Relaxed structures: amorphous Ti65Bi20Pb15 oxide

A learned potential made each cell by melting and quenching, and DFT then relaxed it at 0 K.

A cell of the glass, with its volume free (Bi8O65Pb5Ti24), relaxed in r2SCAN+rVV10:
102
Lattice="11.1222 0 0 0 11.1222 0 0 0 11.1222" pbc="T T T"
Ti 3.522 10.912 0.05
O 0.347 6.434 0.106
Bi 9.264 5.107 0.191
O 7.9 7.334 0.236
O 1.153 9.438 0.243
Ti 2.123 5.687 0.324
O 5.304 6.818 0.269
O 7.258 4.162 0.434
O 3.771 4.513 0.549
Ti 5.555 5.057 0.461
Ti 6.159 8.363 0.915
O 4.619 9.414 0.958
O 7.827 1.127 1.204
O 9.85 10.328 1.253
O 0.24 1.529 1.39
Ti 0.687 10.865 1.55
O 2.582 0.068 1.62
O 1.37 4.303 1.779
Bi 9.497 8.015 1.796
O 2.467 6.53 1.985
O 7.545 9.174 2.078
Bi 7.392 2.958 2.332
O 9.706 3.838 2.331
Ti 8.392 10.985 2.262
O 5.579 4.588 2.384
Ti 0.329 3.005 2.477
Pb 3.208 8.607 2.636
O 5.467 1.797 2.719
O 5.605 7.727 2.779
Bi 3.784 3.328 2.933
O 8.367 6.289 2.917
O 10.92 6.624 3.097
O 0.635 10.326 3.26
Ti 1.564 5.679 3.417
O 9.388 0.603 3.61
O 6.804 10.835 3.69
O 1.459 2.274 3.761
Ti 9.6 5.182 3.783
O 9.745 8.855 3.929
Ti 6.393 9.048 3.863
O 0.227 4.391 4.135
O 3.051 4.972 4.264
Pb 6.341 5.925 4.253
Pb 2.352 0.35 4.42
Ti 5.825 1.185 4.447
O 8.292 4.325 4.721
O 1.634 7.095 4.685
O 4.664 9.265 4.677
Ti 10.943 7.637 4.762
Ti 10.212 10.592 4.782
O 7.296 2.019 4.893
O 4.591 2.74 4.922
O 7.188 8.277 5.242
O 0.289 0.592 5.584
O 10.019 6.296 5.566
O 0.335 9.068 5.903
O 5.017 0.445 5.978
Bi 0.427 2.708 5.99
O 8.866 10.395 6.072
Ti 7.898 3.207 6.225
Ti 4.411 9.743 6.401
O 2.504 1.827 6.451
Pb 2.836 5.793 6.581
Ti 4.276 2.395 6.764
O 9.372 2.495 6.775
O 5.13 5.895 6.889
Ti 7.904 9.16 6.892
O 2.736 10.515 6.853
O 3.334 8.212 7.125
O 6.233 3.206 7.233
O 8.008 4.974 7.222
Ti 1.508 9.047 7.313
O 8.93 7.753 7.449
O 5.91 9.436 7.437
Ti 9.517 5.948 7.521
O 11.005 4.791 7.739
O 3.61 3.786 7.758
Ti 6.192 5.063 8.001
Ti 2.157 0.71 8.215
O 4.18 1.242 8.29
O 0.778 2.084 8.288
O 0.955 7.729 8.437
O 0.888 10.405 8.44
O 8.162 9.751 8.693
O 6.776 6.803 8.81
Ti 0.283 3.647 9.122
Bi 4.564 7.781 9.219
Bi 5.92 11.003 9.246
O 9.223 6.138 9.343
O 4.005 9.911 9.48
Ti 8.139 7.87 9.551
O 5.42 4.591 9.678
Pb 10.007 10.815 9.723
Bi 3.691 3.038 9.853
O 1.737 4.278 10.037
O 2.339 0.865 10.055
O 10.024 8.543 10.132
O 10.031 3.448 10.215
Ti 0.699 7.988 10.273
O 6.421 9.027 10.269
O 2.653 7.086 10.413
O 4.875 0.913 11.023

A cell of the glass, with its volume free (Bi6O63Pb6Ti24), relaxed in r2SCAN+rVV10:
99
Lattice="11.1023 0 0 0 11.1023 0 0 0 11.1023" pbc="T T T"
O 9.191 9.99 0.018
O 2.203 3.87 0.238
O 0.361 8.392 0.163
O 5.537 3.821 0.251
Bi 4.226 9.016 0.391
O 0.048 2.493 0.585
O 1.448 6.258 0.652
O 2.848 10.612 0.695
Pb 8.51 7.875 0.812
O 8.072 5.197 0.887
Ti 0.496 4.491 1.007
Ti 7.074 3.394 1.163
O 0.272 10.98 1.314
Pb 3.745 2.316 1.389
O 6.846 1.737 1.813
O 10.428 5.968 1.807
O 5.372 10.039 1.868
Ti 0.691 7.499 1.988
Ti 10.945 1.76 2.272
O 2.103 8.602 2.296
Ti 1.95 10.487 2.262
O 1.712 1.446 2.41
O 9.858 3.447 2.439
O 1.274 4.304 2.63
Ti 8.978 4.984 2.552
O 9.447 0.699 2.682
O 4.303 4.544 2.693
O 10.327 8.498 2.735
O 7.256 4.125 2.991
Ti 2.809 4.413 3.621
Ti 5.363 10.574 3.63
O 3.164 10.961 3.677
O 8.641 6.361 3.841
O 7.236 10.482 3.776
Bi 7.642 1.54 3.949
Pb 5.93 5.725 3.868
O 0.646 10.725 3.934
O 0.748 6.86 3.97
Ti 9.922 10.462 3.982
O 3.01 2.703 4.213
O 5.437 1.238 4.33
O 0.249 2.196 4.297
Ti 1.91 1.173 4.401
Ti 10.026 7.41 4.358
O 4.964 9.257 4.827
O 3.012 5.583 4.98
O 9.363 8.928 5.087
O 9.441 0.383 5.31
O 9.131 3.737 5.591
Ti 1.329 6.181 5.667
Ti 10.774 3.038 5.843
Bi 6.819 8.568 5.782
Pb 4.515 2.514 5.998
O 6.591 5.007 5.989
O 0.826 4.414 6.108
O 10.481 6.732 6.14
O 2.305 1.3 6.227
Pb 3.082 9.522 6.476
O 7.152 2.313 6.724
O 2.102 7.352 6.747
O 7.216 10.433 6.655
O 0.795 10.328 6.839
Ti 7.784 4.09 6.873
O 10.72 1.826 7.235
Pb 9.585 10.109 7.316
O 4.93 0.566 7.401
O 8.195 7.706 7.564
O 5.617 8.163 7.606
Ti 1.21 0.688 7.693
Ti 6.827 0.79 7.664
Ti 9.685 6.663 7.841
O 9.278 4.869 8.034
Bi 3.894 6.495 8.202
O 4.201 4.17 8.594
O 2.658 11.047 8.619
O 7.049 4.291 8.764
O 8.138 0.382 8.929
O 1.314 2.587 8.907
O 10.976 7.387 8.853
Ti 6.776 7.639 9.069
Ti 4.213 0.666 9.152
O 2.001 5.493 9.15
O 6.043 1.693 9.298
O 0.064 0.171 9.438
Bi 10.364 2.26 9.599
Ti 5.615 3.462 9.562
Ti 2.526 3.702 9.585
O 2.793 7.965 9.579
O 5.518 6.556 9.71
O 8.388 6.667 9.829
Ti 1.302 7.039 10.002
O 3.74 2.214 10.056
Ti 8.61 4.823 10.102
O 5.023 10.526 10.171
O 6.881 8.875 10.409
O 10.382 4.658 10.473
O 8.123 3.028 10.785
Ti 10.95 10.142 10.916
Bi 7.214 11.082 10.884

A cell of the glass, with its volume free (Bi8O63Pb5Ti23), relaxed in r2SCAN+rVV10:
99
Lattice="10.9788 0 0 0 10.9788 0 0 0 10.9788" pbc="T T T"
Ti 7.418 4.548 0.07
O 1.033 0.775 0.157
Ti 10.619 6.026 0.429
O 2.977 3.039 0.451
O 3.399 5.839 0.542
O 5.389 7.518 0.501
Bi 6.643 0.703 0.597
Pb 9.782 9.478 0.614
O 9.334 4.709 0.764
O 0.929 4.915 0.874
O 7.516 8.672 0.867
O 7.702 2.85 1.127
Ti 5.145 5.799 1.292
Ti 2.579 4.451 1.496
O 10.748 7.392 1.597
O 5.288 10.138 1.561
O 10.501 2.177 1.847
O 6.924 5.365 1.88
Ti 1.414 1.351 1.986
O 8.554 10.977 2.031
O 2.918 0.383 2.08
Pb 1.993 8.091 2.064
Ti 9.132 3.375 2.21
Ti 5.976 8.548 2.209
O 5.492 1.438 2.395
O 0.332 10.606 2.439
O 4.296 4.539 2.65
O 2.005 3.068 2.716
O 5.081 6.916 2.913
Ti 4.392 0.04 3.051
Ti 9.799 0.67 3.072
O 2.193 6.085 3.177
O 7.16 8.78 3.535
O 4.444 9.131 3.532
O 9.154 4.579 3.597
O 8.823 2.145 3.7
Bi 5.775 3.139 3.664
O 1.03 1.306 3.953
O 1.118 8.537 4.05
Pb 7.513 6.288 4.064
Ti 4.015 5.877 4.208
Bi 0.292 6.096 4.372
O 3.948 2.289 4.541
Ti 1.01 10.27 4.468
Ti 1.921 2.936 4.577
O 2.903 10.601 4.681
O 0.442 3.942 4.812
O 10.01 10.787 4.756
O 5.319 0.147 4.866
O 5.571 5.239 4.963
Ti 9.248 3.373 5.283
O 2.925 4.722 5.27
Ti 4.157 9.142 5.388
Bi 7.217 10.226 5.356
O 3.74 7.315 5.563
O 7.493 2.978 5.658
Ti 3.745 1.018 5.986
O 5.914 8.579 6.006
O 2.06 1.929 6.233
O 9.301 4.951 6.161
O 0.983 6.451 6.342
O 10.257 2.131 6.368
O 0.855 10.105 6.355
Ti 10.412 0.275 6.653
Ti 2.633 5.67 6.929
O 3.966 10.286 6.946
Ti 5.565 6.976 7.162
O 9.057 10.249 7.216
O 7.079 6.129 7.283
O 4.597 1.744 7.392
Pb 6.287 3.722 7.353
O 6.595 0.013 7.464
O 4.421 5.596 7.539
Ti 0.979 2.673 7.738
O 2.111 4.227 7.809
Bi 0.424 8.067 8.044
O 2.444 7.335 8.204
Bi 9.166 5.397 8.297
O 0.214 0.835 8.372
O 10.679 3.697 8.511
Ti 5.016 0.171 8.574
Ti 7.848 10.296 8.72
O 5.39 7.789 8.828
O 2.254 1.94 8.963
O 8.317 8.578 9.168
O 7.989 3.822 9.334
O 3.458 10.417 9.498
Ti 1.642 0.189 9.579
Bi 3.899 3.301 9.569
O 1.067 9.385 9.617
O 10.834 6.643 9.707
O 6.19 10.073 9.746
O 8.561 0.402 9.934
O 5.226 1.558 9.86
Bi 3.501 8.194 9.895
Pb 9.91 2.256 10.232
O 7.694 6.284 10.307
Ti 6.938 7.937 10.262
O 5.603 4.471 10.892

A cell of the glass, with its volume free (Bi8O66Pb6Ti24), relaxed in r2SCAN+rVV10:
104
Lattice="11.4208 0 0 0 11.4208 0 0 0 11.4208" pbc="T T T"
Bi 3.985 1.06 0.095
Ti 5.766 7.062 0.119
O 1.311 11.244 0.147
O 10.679 3.98 0.213
O 5.951 2.054 0.389
O 10.018 10.978 0.423
Bi 8.194 1.403 0.496
O 3.927 7.349 0.489
Ti 0.91 3.403 0.585
O 7.938 3.783 0.613
O 5.46 5.196 0.796
O 9.18 8.57 0.797
Ti 2.646 6.096 1.071
O 10.008 6.226 1.397
O 0.155 1.946 1.489
O 1.411 7.27 1.451
Ti 0.136 0.158 1.6
O 3.029 2.463 1.556
Ti 9.444 4.486 1.56
O 7.677 10.431 1.678
Ti 8.341 7.143 1.864
O 1.346 4.562 1.959
O 6.461 7.43 1.977
O 3.946 11.376 1.978
O 11.313 9.395 2.103
Ti 9.439 9.912 2.328
O 3.434 5.715 2.739
Pb 2.519 9.552 2.743
O 8.147 5.51 2.865
O 1.47 0.134 2.991
O 10.024 0.084 2.955
Ti 2.973 1.344 2.976
Pb 5.793 9.623 3.011
Bi 11.38 7.226 3.07
O 9.979 3.854 3.173
O 8.948 8.315 3.246
Pb 5.728 5.76 3.312
Ti 2.245 4.525 3.634
O 4.384 1.6 4.117
O 1.769 2.659 4.064
Pb 10.702 2.019 4.384
O 1.239 5.6 4.493
Ti 8.984 4.948 4.694
O 3.534 10.233 4.69
O 6.285 10.991 4.692
O 5.634 7.637 4.754
O 0.827 8.273 4.97
Ti 4.748 0.062 5.318
O 3.502 4.063 5.303
O 10.17 6.238 5.252
Bi 5.581 3.286 5.453
O 7.46 5.702 5.463
O 9.132 3.5 5.674
Ti 2.202 2.702 6.019
O 2.652 0.997 6.16
Ti 6.676 7.25 6.155
Ti 11.268 7.392 6.179
Pb 3.237 6.646 6.347
O 0.469 2.96 6.425
O 5.255 1.551 6.563
O 7.343 8.907 6.698
Pb 2.136 10.074 6.765
O 10.301 8.675 6.99
O 4.383 10.79 7.179
O 5.439 6.536 7.267
O 5.476 3.992 7.418
O 0.939 6.723 7.484
Ti 3.934 1.197 7.9
O 2.931 2.822 7.888
O 3.398 8.338 7.912
Ti 8.754 8.948 7.858
O 8.795 10.952 7.895
Bi 10.525 3.186 8.054
O 8.214 7.156 8.299
Ti 5.172 5.217 8.627
O 3.205 5.453 8.555
O 11.153 1.288 8.666
O 2.474 0.236 8.809
O 0.691 4.365 8.914
Bi 5.748 10.316 8.852
O 5.1 0.909 9.259
Ti 0.943 6.223 9.29
Ti 9.539 11.411 9.413
Ti 2.677 3.869 9.501
O 11.326 10.508 9.466
O 6.701 4.677 9.676
Bi 8.736 5.756 9.749
Ti 3.583 8.078 9.678
Ti 1.07 0.564 9.813
O 5.168 6.938 9.767
O 9.087 9.323 9.788
O 10.784 6.814 9.869
O 9.133 1.758 10.047
O 1.82 7.68 10.077
O 4.088 9.749 10.102
O 4.371 3.704 10.153
O 7.576 11.262 10.435
O 1.714 2.389 10.5
O 2.001 5.034 10.967
Bi 11.154 8.898 10.994
O 6.322 8.873 11.139
Ti 6.133 3.864 11.262
Ti 7.874 9.669 11.339
O 7.714 6.595 11.403

A cell of the glass, with its volume free (Bi6O63Pb6Ti24), relaxed in r2SCAN+rVV10:
99
Lattice="10.9369 0 0 0 10.9369 0 0 0 10.9369" pbc="T T T"
Ti 10.33 0.008 0.001
Ti 8.612 6.093 0.007
Pb 5.955 0.363 0.162
Ti 3.418 5.511 0.381
O 8.533 10.516 0.441
O 1.365 2.389 0.516
O 3.81 3.655 0.489
O 3.465 7.468 0.634
O 1.229 10.167 0.653
O 8.47 7.818 0.908
O 5.231 5.809 1.077
Ti 5.257 7.744 1.086
Pb 8.298 2.903 1.441
O 1.889 5.354 1.421
O 4.766 9.462 1.7
O 10.444 0.609 1.817
O 8.029 5.413 1.816
O 5.591 0.881 2.416
O 6.051 3.523 2.39
Bi 1.362 3.518 2.513
Ti 1.107 10.845 2.46
Ti 6.152 5.327 2.726
Bi 9.313 8.77 2.749
O 10.398 6.892 2.759
O 6.108 7.358 2.825
O 2.886 0.207 3.023
O 10.135 4.029 3.022
Pb 1.831 7.093 3.072
Ti 4.594 10.229 3.321
Ti 9.228 5.55 3.414
O 0.56 9.418 3.396
Ti 5.492 2.226 3.56
O 3.528 2.866 3.656
O 4.599 5.339 3.801
O 0.88 1.366 3.958
O 6.325 9.758 4.118
O 7.433 5.047 4.207
O 8.327 7.497 4.235
Bi 9.24 1.234 4.292
O 1.884 5.001 4.315
O 7.137 2.115 4.423
O 3.792 8.956 4.411
Ti 6.478 8.053 4.544
Ti 2.596 1.364 4.697
O 4.583 0.807 4.82
Ti 3.558 4.402 4.902
O 9.829 5.718 5.236
O 9.148 10.209 5.158
O 5.305 7.164 5.709
O 5.114 3.462 5.788
O 9.47 2.387 6.041
O 2.587 2.745 6.006
Bi 7.369 3.759 6.042
Pb 0.525 9.498 6.062
O 2.249 0.256 6.155
Pb 0.481 4.313 6.191
Ti 8.828 6.994 6.156
Ti 3.918 8.231 6.158
O 2.208 7.532 6.281
O 7.442 8.396 6.336
Ti 5.234 0.409 6.522
O 7.049 0.524 6.751
O 3.257 5.049 6.87
O 4.706 9.736 6.972
Ti 8.166 10.048 6.952
O 7.833 5.86 7.111
O 9.937 7.998 7.21
Ti 4.213 3.54 7.531
O 4.324 1.511 7.616
O 9.725 10.893 7.562
Ti 2.194 1.408 7.681
O 0.525 2.285 7.794
Ti 9.742 1.714 7.965
Ti 2.46 6.611 8.047
O 0.495 5.937 8.073
O 4.005 7.535 8.107
O 8.368 2.971 8.28
O 5.718 4.01 8.34
Bi 6.47 7.252 8.449
O 7.54 9.561 8.681
O 2.833 2.931 8.84
O 1.871 0.164 8.887
Ti 10.634 7.433 9.02
O 1.466 8.089 8.995
O 8.617 7.305 9.354
Ti 7.265 3.784 9.519
O 2.81 5.575 9.62
O 10.015 1.385 9.866
Pb 0.387 4.243 9.872
O 7.003 5.615 9.994
O 10.157 9.261 9.961
Bi 2.755 9.575 10.178
Ti 8.292 9.016 10.323
Ti 2.972 2.313 10.627
O 8.953 4.2 10.6
O 10.489 6.359 10.556
O 6.201 8.311 10.57
O 6.707 2.578 10.675
O 3.755 0.706 10.826

A cell of the glass, with its volume free (Bi8O65Pb5Ti24), relaxed in r2SCAN+rVV10:
102
Lattice="11.1198 0 0 0 11.1198 0 0 0 11.1198" pbc="T T T"
O 0.267 7.726 0.052
Ti 0.298 9.706 0.07
O 0.838 0.425 0.19
O 2.239 9.124 0.53
O 7.467 3.855 0.77
O 7.838 1.044 0.934
O 5.182 2.36 1.037
Pb 9.603 2.765 1.035
Ti 10.345 6.597 0.969
Bi 8.2 9.9 0.984
Bi 3.56 0.704 1.067
O 8.664 7.203 1.106
Ti 4.182 6.747 1.229
O 5.939 6.207 1.337
Ti 5.576 4.222 1.364
O 3.819 4.865 1.381
O 10.413 9.857 1.666
O 4.359 8.565 1.852
O 2.504 2.135 2.381
Ti 2.413 8.954 2.418
Pb 1.937 4.37 2.636
O 2.777 6.87 2.643
O 2.024 10.712 2.607
O 4.977 11.011 2.573
O 10.767 6.089 2.703
O 7.051 8.868 3.012
O 5.95 3.945 3.112
Bi 6.432 1.826 3.217
Pb 7.326 6.5 3.173
O 0.787 8.559 3.21
Ti 5.227 9.378 3.333
O 10.798 1.075 3.351
Ti 10.766 10.159 3.437
O 8.812 10.82 3.522
Ti 1.577 1.365 3.798
O 8.399 2.594 4.017
O 5.127 7.176 4.202
Ti 10.828 7.183 4.152
O 3.383 9.08 4.282
O 9.8 8.826 4.446
Ti 3.396 6.607 4.473
Ti 9.368 1.259 4.648
O 1.194 2.942 4.596
O 3.416 4.827 4.694
Ti 7.825 9.606 4.684
O 3.135 0.843 4.778
O 5.998 10.063 4.933
O 0.838 10.824 4.934
O 1.246 6.676 4.96
O 9.501 6.255 5.116
O 5.794 1.946 5.386
Ti 2.484 10.195 5.516
O 8.177 0.066 5.823
Bi 10.865 4.064 5.822
O 7.646 8.109 5.808
Ti 4.221 1.418 6.211
O 10.076 1.968 6.163
Bi 6.872 4.092 6.214
O 3.325 6.705 6.405
Pb 5.175 8.313 6.507
O 1.687 8.955 6.598
O 3.226 2.816 6.692
Ti 3.291 4.631 6.738
Ti 8.875 6.998 6.77
Ti 1.409 7.2 6.904
O 3.673 10.785 6.858
O 1.398 5.006 6.953
O 10.695 7.25 7.214
Ti 7.118 0.62 7.284
O 5.164 4.808 7.3
O 8.112 5.501 7.36
O 7.702 2.536 7.455
O 5.368 1.281 7.843
O 10.495 3.771 7.999
O 6.278 10.074 7.998
Ti 9.514 2.193 8.287
Bi 10.225 9.902 8.253
O 8.446 0.39 8.45
O 8.517 8.203 8.361
O 10.989 0.956 8.537
O 3.134 4.785 8.703
O 1.875 7.139 8.697
O 5.838 7.088 8.692
Ti 4.482 11 8.88
Ti 6.851 8.588 9.028
O 3.888 9.202 9.083
Ti 4.685 5.622 9.189
Bi 0.844 4.85 9.293
O 2.971 0.803 9.37
O 1.058 9.642 9.4
Ti 1.245 1.232 9.759
Ti 2.515 8.393 9.841
O 9.075 2.594 9.952
O 1.22 2.956 10.208
O 5.549 4.559 10.261
O 9.735 9.91 10.338
O 5.345 0.183 10.422
Pb 7.895 5.626 10.416
Bi 6.7 2.016 10.508
O 3.734 6.864 10.571
O 6.854 8.866 10.726
O 10.221 5.084 11.092
